Relaxed surfaces of HfTi2O6 (P321)

Miller indices refer to the conventional cell with roughly a = 8.6 Å, c = 4.6 Å. A slab's termination, or an adsorbate's site, needn't be the most stable one. Unless it was free, the lattice is the bulk crystal's, which may come from another functional.

A (11-21) slab (12 Hf, 72 O and 24 Ti atoms), relaxed in r2SCAN+rVV10 with the first 42 atoms held:
108
Lattice="9.7203 0 0 -1.5668 9.5932 0 0 0 27.3961" pbc="T T F"
O 7.452 2.617 11.599
O 3.683 5.538 11.55
O -0.045 8.871 11.674
Hf 6.776 0.722 11.765
Hf -0.38 6.804 11.765
Hf 3.014 3.546 12.073
O 8.484 4.916 12.074
O 2.484 1.601 12.178
O 4.855 8.215 12.157
Ti 6.617 4.357 12.285
Ti 3.233 7.232 12.285
O 8.635 0.021 12.628
Ti 0.659 0.775 12.602
O 5 3.329 12.707
O 1.382 6.454 12.687
Ti 6.587 7.75 12.914
O 2.372 8.942 13.015
O 0.046 2.568 13.11
O 6.044 5.906 13.225
O 8.349 7.32 13.62
O 6.242 0.974 13.776
O 2.385 4.128 13.901
O 7.137 3.57 14.103
O 3.484 6.653 14.142
O 1.367 0.311 14.303
Ti 5.489 2.646 14.484
Ti 1.726 5.843 14.482
O -0.073 5.201 14.737
O 5.879 8.122 14.688
O 3.718 1.861 14.812
Hf 8.972 3.305 14.903
Hf 1.816 9.387 14.903
Hf 5.21 6.13 15.211
O 0.96 7.499 15.212
O 8.617 1.205 15.295
O 4.68 4.184 15.316
Ti 6.996 0.222 15.423
Ti -0.908 6.94 15.423
Ti 2.854 3.358 15.74
O 1.11 2.604 15.766
O 7.196 5.913 15.845
O 3.577 9.037 15.825
O 0.151 5.312 7.569
O 1.256 7.851 7.739
O 6.028 8.541 7.685
O 8.762 1.423 7.916
O 5.23 4.678 8.078
O 5.17 0.07 8.318
Ti 7.197 0.604 8.304
O 1.49 2.839 8.329
Ti -0.253 7.001 8.287
O 7.511 6.241 8.462
O 6.213 2.319 8.706
Hf 7.054 4.251 8.806
O 2.651 5.63 8.836
Hf 2.944 7.789 8.763
O -1.238 8.616 8.805
Ti 1.024 4.459 8.914
Hf 0.718 1.062 8.953
Ti 6.652 7.722 9.225
Ti 4.483 1.668 9.313
O 4.816 7.017 9.399
O 2.812 0.701 9.534
O 8.916 3.793 9.548
Ti 4.316 5.14 9.538
O 0.245 6.392 9.911
O 5.99 9.591 9.992
O 3.85 3.276 10.059
O 6.178 4.734 10.484
O 2.445 8.019 10.646
O 0.183 1.505 10.776
O 4.939 0.996 10.949
O 1.301 4.021 10.991
O 7.349 7.352 11.153
Ti -0.414 3.32 11.343
Ti 3.196 0.055 11.379
Ti 0.614 0.804 16.056
O 6.129 1.96 16.163
O 2.228 5.153 16.272
O 8.199 8.496 16.383
O 2.369 0.273 16.739
O 8.456 3.587 16.888
O 4.434 6.689 16.996
O -0.339 6.2 17.258
O 5.669 9.265 17.294
O 3.554 2.889 17.394
O -0.041 1.125 17.816
Ti 7.713 5.323 17.799
Ti 3.892 8.573 17.799
O 5.948 4.5 17.983
Hf 1.512 5.784 17.993
Hf 5.704 2.395 18.192
O 2.068 7.768 18.188
Hf 7.48 8.723 18.21
O 4.732 0.53 18.414
Ti 9.009 2.913 18.488
Ti 1.069 9.464 18.53
Ti 4.895 6.03 18.631
O 6.889 6.827 18.574
O 1.111 3.867 18.712
O 7.481 2.055 19.015
O 3.26 5.243 19.048
Ti 2.932 3.112 19.122
O -0.432 8.601 19.062
O 8.421 4.523 19.235
O 4.599 7.715 19.289
O 2.361 1.415 19.475
O 4.582 2.983 19.776

A (10-10) slab (6 Hf, 36 O and 12 Ti atoms), relaxed in r2SCAN+rVV10 with the first 19 atoms held:
54
Lattice="4.6197 0 0 0 8.5524 0 0 0 29.0483" pbc="T T F"
O 3.543 5.663 12.445
O 3.352 8.381 12.429
O 3.543 2.855 12.505
Hf 0 1.146 13.285
Ti 0 4.276 13.285
Ti 2.31 6.84 13.285
O 1.077 2.855 14.066
O 1.077 5.663 14.126
O 1.268 8.381 14.142
O 3.366 1.442 14.939
O 3.543 4.311 14.907
O 3.366 7.125 14.913
Ti 2.31 2.994 15.506
Ti 2.309 0 15.754
Hf 0 5.841 15.996
O 1.268 1.482 16.412
O 1.253 4.261 16.567
O 1.268 7.241 16.709
O 3.352 2.965 17.269
O 3.165 5.726 7.388
O 3.619 0.034 7.557
O 3.615 2.938 7.601
Ti 2.627 7.251 8.226
Ti 2.595 4.234 8.342
Hf 4.547 1.498 8.629
O 1.267 5.731 8.964
O 1.348 8.543 9.129
O 1.374 2.925 9.216
O 3.444 7.233 9.904
O 3.421 4.278 10.011
O 3.41 1.473 10.213
Hf 0.135 5.804 10.544
Ti 2.268 0.011 10.826
Ti 2.299 2.987 11.017
O 1.256 1.446 11.608
O 1.109 4.296 11.663
O 1.271 7.14 11.65
O 3.373 8.544 17.417
O 3.375 5.764 17.574
Hf 4.581 1.539 18.024
Ti 2.386 4.295 18.198
Ti 2.366 7.298 18.497
O 1.25 2.853 19.019
O 1.249 5.722 18.995
O 1.068 0.02 19.1
O 3.327 4.159 19.876
O 3.435 7.135 19.912
O 3.625 1.435 19.974
Ti 2.095 2.694 20.646
Hf 0.127 5.484 20.586
Ti 0.193 0.08 20.749
O 1.318 1.287 21.523
O 1.226 4.073 21.476
O 0.549 7.101 21.672

A (10-10) slab (6 Hf, 36 O and 12 Ti atoms), relaxed in r2SCAN+rVV10:
54
Lattice="4.6197 0 0 0 8.5524 0 0 0 29.2535" pbc="T T F"
O 3.422 7.322 7.503
O 3.021 1.577 7.629
O 3.254 4.318 7.713
Ti 2.484 0.037 8.444
Hf 4.359 5.825 8.388
Ti 2.454 2.983 8.671
O 0.996 4.286 9.244
O 1.283 7.108 9.223
O 1.2 1.409 9.255
O 3.376 8.408 10.041
O 3.513 5.67 10.146
O 3.55 2.833 10.158
Hf 0.071 1.151 10.877
Ti 0.103 4.218 10.911
Ti 2.196 6.882 10.905
O 1.108 2.846 11.701
O 1.073 5.658 11.756
O 1.279 8.362 11.773
O 3.559 4.288 12.544
O 3.363 7.119 12.539
O 3.38 1.429 12.582
Ti 2.386 2.971 13.171
Ti 2.373 8.545 13.409
Hf 4.581 5.831 13.631
O 1.275 1.46 14.046
O 1.251 4.249 14.202
O 1.266 7.223 14.338
O 3.353 2.947 14.915
O 3.369 8.525 15.051
O 3.345 5.736 15.207
Hf 0.039 1.554 15.623
Ti 2.247 4.269 15.844
Ti 2.234 7.248 16.083
O 1.061 0.012 16.709
O 1.256 2.843 16.715
O 1.24 5.706 16.671
O 3.547 1.381 17.497
O 3.34 4.086 17.48
O 3.512 7.122 17.553
Ti 2.424 2.606 18.349
Ti 4.517 8.494 18.342
Hf 4.548 5.427 18.376
O 1.107 1.394 19.107
O 1.07 7.11 19.096
O 1.244 4.132 19.212
O 3.624 0.01 20.009
O 3.337 2.832 20.03
O 3.42 5.685 19.998
Ti 2.166 7.259 20.583
Ti 2.136 4.313 20.809
Hf 0.261 1.549 20.866
O 1.366 0.042 21.54
O 1.599 5.854 21.624
O 1.198 3.046 21.751

A (10-12) slab (15 Hf, 90 O and 30 Ti atoms), relaxed in r2SCAN+rVV10 with the first 55 atoms held:
135
Lattice="8.5524 0 0 0 15.5168 0 0 0 27.5503" pbc="T T F"
O 4.241 11.69 11.744
O 4.447 3.191 11.938
O 1.427 11.748 11.91
O 7.11 11.773 11.902
Ti 4.276 15.223 11.932
Ti 1.282 15.46 11.859
Hf 2.711 7.234 12.005
O 1.421 3.175 12.143
O 7.166 3.233 12.125
O 2.89 9.34 12.477
O 5.697 9.397 12.459
Hf 6.987 5.338 12.596
O 2.834 0.799 12.699
O 5.703 0.824 12.691
O 0.171 9.382 12.664
Ti 5.558 12.628 12.742
Ti 0 12.866 12.669
O 8.518 0.883 12.858
O 7.07 7.214 13.34
Ti 0 2.751 13.403
Hf 3.13 2.751 13.403
O 1.311 6.931 13.428
O 4.291 7.062 13.372
Ti 1.713 10.509 13.403
O 4.291 13.956 13.435
O 1.311 14.088 13.379
O 7.07 13.804 13.467
O 8.518 4.619 13.949
O 2.834 4.703 14.107
O 5.703 4.677 14.115
Ti 0 8.152 14.137
Ti 5.558 8.39 14.064
O 0.171 11.637 14.143
Hf 6.987 0.163 14.21
O 5.697 11.621 14.348
O 2.89 11.679 14.33
O 1.421 2.326 14.664
O 7.166 2.269 14.682
Hf 2.711 13.785 14.801
O 4.447 2.311 14.869
Ti 1.282 5.558 14.947
Ti 4.276 5.796 14.874
O 7.11 9.245 14.904
O 1.427 9.27 14.896
O 4.241 9.329 15.063
O 2.794 0.143 15.545
Ti 5.989 3.438 15.608
O 0.015 6.885 15.64
O 5.587 7.017 15.584
Ti 4.276 11.197 15.608
Hf 7.406 11.197 15.608
O 5.587 15.377 15.633
O 0.015 15.508 15.577
O 2.794 6.734 15.672
O 4.241 13.065 16.154
O 7.594 2.582 7.472
O 1.136 10.533 7.541
O 1.667 1.305 7.759
O 0.582 7.997 8.117
O 7.846 15.228 8.182
Ti 8.505 1.33 8.501
Ti 0.2 11.824 8.481
Hf 7.46 4.105 8.66
O 6.935 6.116 8.665
O 7.189 12.678 8.758
O 0.749 5.228 8.893
Ti 1.448 9.389 8.928
O 4.396 5.697 9.021
O 1.53 12.853 9.008
Hf 2.843 1.471 9.29
Ti 0.096 6.904 9.466
O 2.82 3.372 9.614
O 5.805 3.4 9.699
O 0.082 2.996 9.784
Ti 5.585 6.86 9.812
O 0.147 10.448 9.797
O 2.945 10.401 9.777
Hf 7.107 14.367 9.846
O 5.739 10.153 9.994
O 7.08 0.922 10.23
O 1.296 0.838 10.254
O 4.452 0.855 10.348
Ti 4.247 4.428 10.317
O 7.184 7.886 10.389
O 1.437 7.89 10.45
Ti 1.218 4.293 10.603
O 4.206 7.941 10.584
Hf 2.682 12.343 10.564
Ti 4.341 9.8 11.002
O 5.543 13.982 11.138
O 0.042 14.094 11.139
O 2.804 14.293 11.102
Ti 6.021 2.062 11.181
O 2.757 5.372 11.186
O 8.487 5.505 11.217
O 5.573 5.667 11.212
Hf 7.318 9.766 11.219
Ti 1.282 1.228 16.225
O 1.428 13.122 16.297
O 4.441 4.594 16.396
O 7.152 13.088 16.392
Ti 4.199 1.131 16.534
Hf 2.806 8.629 16.491
O 1.333 4.697 16.588
O 7.015 4.559 16.727
Hf 7.095 6.564 16.844
O 2.897 10.722 16.881
O 5.727 10.77 16.869
O 0.007 2.475 16.987
Ti 5.551 14.165 16.98
O 5.793 2.099 17.081
O 2.836 2.218 17.168
O 0.008 10.63 17.182
Ti 0.079 14.109 17.298
Hf 2.874 4.296 17.704
O 1.245 8.212 17.753
O 7.087 8.323 17.815
Ti 1.415 11.628 17.787
O 4.364 15.313 17.79
O 0.723 0.283 17.903
O 4.218 8.587 17.96
Hf 7.395 1.305 18.106
O 6.92 14.837 18.146
Ti 8.464 3.956 18.227
Ti 5.761 9.494 18.203
O 8.266 5.901 18.505
O 0.599 13.054 18.634
O 2.829 6.011 18.765
O 1.464 3.73 19.035
Ti 1.24 6.873 18.988
Ti -0.001 9.432 19.025
O 7.437 2.858 19.273
O 1.362 10.593 19.298
O 6.878 10.085 19.542
O 0.528 8.054 20.157

A (12-31) slab (15 Hf, 90 O and 30 Ti atoms), relaxed in r2SCAN+rVV10 with the first 54 atoms held:
135
Lattice="9.7203 0 0 -0.6287 12.5743 0 0 0 28.3161" pbc="T T F"
O 7.043 3.109 12.03
O 8.107 0.455 12.15
Ti 2.664 1.831 12.148
Ti 8.682 5.912 12.067
O 3.567 7.249 12.076
O 4.591 4.798 12.221
O 1.236 8.849 12.161
O 0.073 11.524 12.288
Ti 5.329 6.569 12.546
Hf 8.902 2.289 12.781
Ti 5.299 3.127 12.784
O 6.037 8.363 12.813
O 3.153 0.098 12.934
O 9.436 4.311 12.914
Ti 7.994 11.307 12.945
O 1.016 1.505 13.091
O 7.061 5.841 13.055
O 3.676 10.056 13.082
Hf 4.511 12.052 13.188
O 3.474 2.753 13.634
O 5.769 1.337 13.661
O 2.24 5.398 13.739
O -0.177 6.74 13.73
O 8.338 9.552 13.66
O 6.236 11.016 13.773
Ti 0.908 12.312 13.984
Hf 0.38 8.652 14.064
O 4.848 6.394 14.424
O 5.911 3.74 14.544
Ti 0.469 5.116 14.542
Ti 6.487 9.196 14.461
O 1.371 10.534 14.47
O 2.395 8.083 14.615
O 8.761 12.133 14.555
O 8.226 2.235 14.682
Ti 3.134 9.854 14.94
Hf 6.706 5.574 15.175
Ti 3.104 6.412 15.178
O 3.842 11.647 15.207
Ti 6.427 2.018 15.339
O 0.958 3.382 15.328
O 7.24 7.596 15.308
O 4.866 9.126 15.449
O 2.109 0.767 15.476
O 8.541 4.79 15.486
Hf 2.944 2.762 15.582
O 1.278 6.038 16.028
O 6.772 0.262 16.055
O 3.573 4.621 16.055
O 0.045 8.683 16.133
O 7.348 10.025 16.124
O 4.669 1.726 16.167
Ti 9.062 3.022 16.379
Hf 7.905 11.936 16.458
O 4.333 5.433 7.579
O 6.99 6.066 8.167
O 8.268 3.505 8.358
Ti 2.914 4.691 8.4
O 3.148 2.893 8.693
O 1.029 4.376 8.689
Hf 8.836 5.465 8.679
O 0.038 7.181 8.672
O 4.366 0.08 8.799
Ti 5.514 5.626 9.063
O 6.112 11.246 9.076
O 5.766 3.807 9.44
Hf 4.775 1.852 9.454
O 6.8 1.423 9.65
O 8.729 12.416 9.599
Ti 1.231 2.746 9.841
O 0.008 9.786 9.79
Ti 4.387 11.217 9.803
Ti 7.571 3.122 9.928
O 3.479 5.407 9.9
O 2.287 8.161 9.95
Ti 0.468 8.072 10.211
Ti 7.071 12.295 10.227
O 1.997 1.103 10.411
Hf 0.646 11.512 10.419
O 8.153 5.006 10.464
O 4.754 9.393 10.466
O 2.575 10.806 10.492
O 5.812 6.814 10.603
O 9.332 2.53 10.651
Hf 6.631 8.752 10.938
O 0.743 6.198 11.206
O 8.371 7.665 11.198
O 4.997 12.128 11.241
O 2.012 3.5 11.289
O 7.395 10.589 11.276
O 4.414 2.072 11.369
Ti 2.939 9.039 11.405
Hf 2.532 5.559 11.734
O 2.746 9.715 16.836
Ti 4.339 12.438 16.808
O 7.168 2.874 16.933
O 3.751 7.053 16.916
O 9.487 1.273 16.965
Ti 8.156 8.521 17.048
O 0.185 11.435 16.999
O 6.014 5.378 17.089
Ti 1.506 0.48 17.291
Hf 4.558 8.89 17.398
O 2.249 2.348 17.583
O 8.426 6.706 17.745
O -0.162 4.05 17.842
O 2.718 12.483 17.828
Ti 4.033 5.374 17.914
O 5.033 10.935 17.887
Hf 0.713 6.189 18.033
O 6.336 8.154 18.002
Ti 0.997 9.565 17.968
O 8.899 9.4 18.418
O 7.468 12.072 18.417
Ti 6.694 6.254 18.537
O 1.502 7.905 18.473
O 2.383 5.042 18.615
O 5.79 0.898 18.713
Hf 6.352 2.887 18.712
O 4.494 3.622 18.724
O 4.978 6.308 19.204
O 1.03 0.325 19.333
Ti 2.615 3.011 19.251
O 7.213 4.606 19.443
O 1.649 10.471 19.394
Ti 5.697 11.93 19.529
O 8.134 2.214 19.627
Ti 8.909 0.526 19.667
Ti 9.219 4.015 19.667
Hf 2.449 12.236 19.783
O -0.017 5.671 19.893
O 3.285 1.644 20.193
O 1.018 3.147 20.175
O 4.215 11.577 20.468
O 7.062 12.343 20.779

A (21-30) slab (12 Hf, 72 O and 24 Ti atoms), relaxed in r2SCAN+rVV10 with the first 43 atoms held:
108
Lattice="4.6197 0 0 0 22.6274 0 0 0 25.933" pbc="T T F"
O 1.077 0.018 10.912
O 1.253 7.561 10.949
Ti 2.31 9.213 10.922
O 1.253 15.074 10.936
Hf 0 16.754 10.914
O 3.352 5.775 11.174
O 3.352 13.62 11.175
O 3.366 21.025 11.275
Hf 0 12.064 11.39
Ti 2.31 4.039 11.479
Ti 2.309 19.395 11.573
O 1.077 2.651 11.888
O 1.077 10.261 11.919
O 1.268 17.844 12.046
O 3.543 1.118 12.183
O 3.543 8.61 12.237
Ti 2.31 22.306 12.318
Hf 0 6.74 12.415
O 3.352 16.162 12.37
Ti 2.311 14.546 12.506
O 1.268 20.58 12.68
O 1.268 5.215 12.793
O 1.253 12.922 12.834
O 3.366 3.776 13.11
O 3.543 11.283 13.099
O 3.366 18.838 13.133
Ti 0 9.697 13.439
O 1.253 0.528 13.735
Hf 0 2.208 13.714
O 1.077 8.099 13.712
O 1.253 15.642 13.748
Ti 2.31 17.294 13.721
O 3.352 13.857 13.974
O 3.352 21.701 13.974
O 3.366 6.478 14.074
Hf 0 20.145 14.19
Ti 2.31 12.12 14.278
Ti 2.309 4.849 14.372
O 1.077 10.732 14.687
O 1.077 18.342 14.718
O 1.268 3.298 14.845
O 3.543 9.2 14.982
O 3.543 16.691 15.036
O 3.326 17.493 7.441
O 3.287 2.479 7.566
O 3.537 10.128 7.568
O 1.212 14.814 7.989
Ti 4.601 16.21 8.048
O 1.167 7.133 8.135
O 1.245 22.303 8.089
O 3.522 20.168 8.293
Ti 2.285 1.142 8.384
O 3.382 5.494 8.353
O 3.243 12.932 8.4
Hf 0.031 8.716 8.465
Hf 4.325 3.835 8.681
Ti 2.662 11.272 8.719
Ti 2.624 18.649 8.678
O 0.984 17.323 9.028
O 1.014 2.214 9.156
O 1.365 9.864 9.258
Ti 2.143 14.098 9.407
O 3.592 15.633 9.402
Hf 0.082 21.273 9.437
O 3.561 0.461 9.504
Ti 2.209 6.385 9.462
O 3.31 8.032 9.651
O 1.233 12.462 9.808
O 1.241 4.763 9.94
O 1.356 19.789 9.895
O 3.464 3.109 10.292
O 3.493 10.709 10.286
O 3.401 18.313 10.311
Ti 0.046 1.538 10.714
Ti 2.348 7.78 15.014
Hf 4.6 14.916 15.136
Ti 2.37 0.08 15.24
O 3.457 1.59 15.224
O 1.258 6.061 15.447
O 1.21 13.32 15.607
O 1.15 21.134 15.626
O 3.397 4.338 16.002
O 3.246 11.807 16.015
O 3.536 19.434 15.988
O 1.284 1.196 16.447
O 1.315 8.672 16.476
O 1.052 16.186 16.475
Ti 4.505 17.907 16.467
Hf 4.517 10.314 16.614
Ti 2.385 2.86 16.722
O 3.338 7.017 16.773
O 3.433 14.442 16.752
O 3.299 21.931 16.752
Hf 0.237 5.551 17.018
Ti 1.966 20.399 17.115
Ti 2.034 12.913 17.187
O 1.159 18.869 17.469
Hf 4.601 0.415 17.638
O 1.201 3.881 17.595
Ti 2.41 15.708 17.56
O 1.063 11.477 17.698
O 3.521 17.148 17.832
Ti 2.311 8.015 17.855
O 3.412 1.999 17.992
O 3.482 9.429 18.076
O 1.16 21.578 18.332
O 1.09 6.731 18.416
O 1.667 14.245 18.426
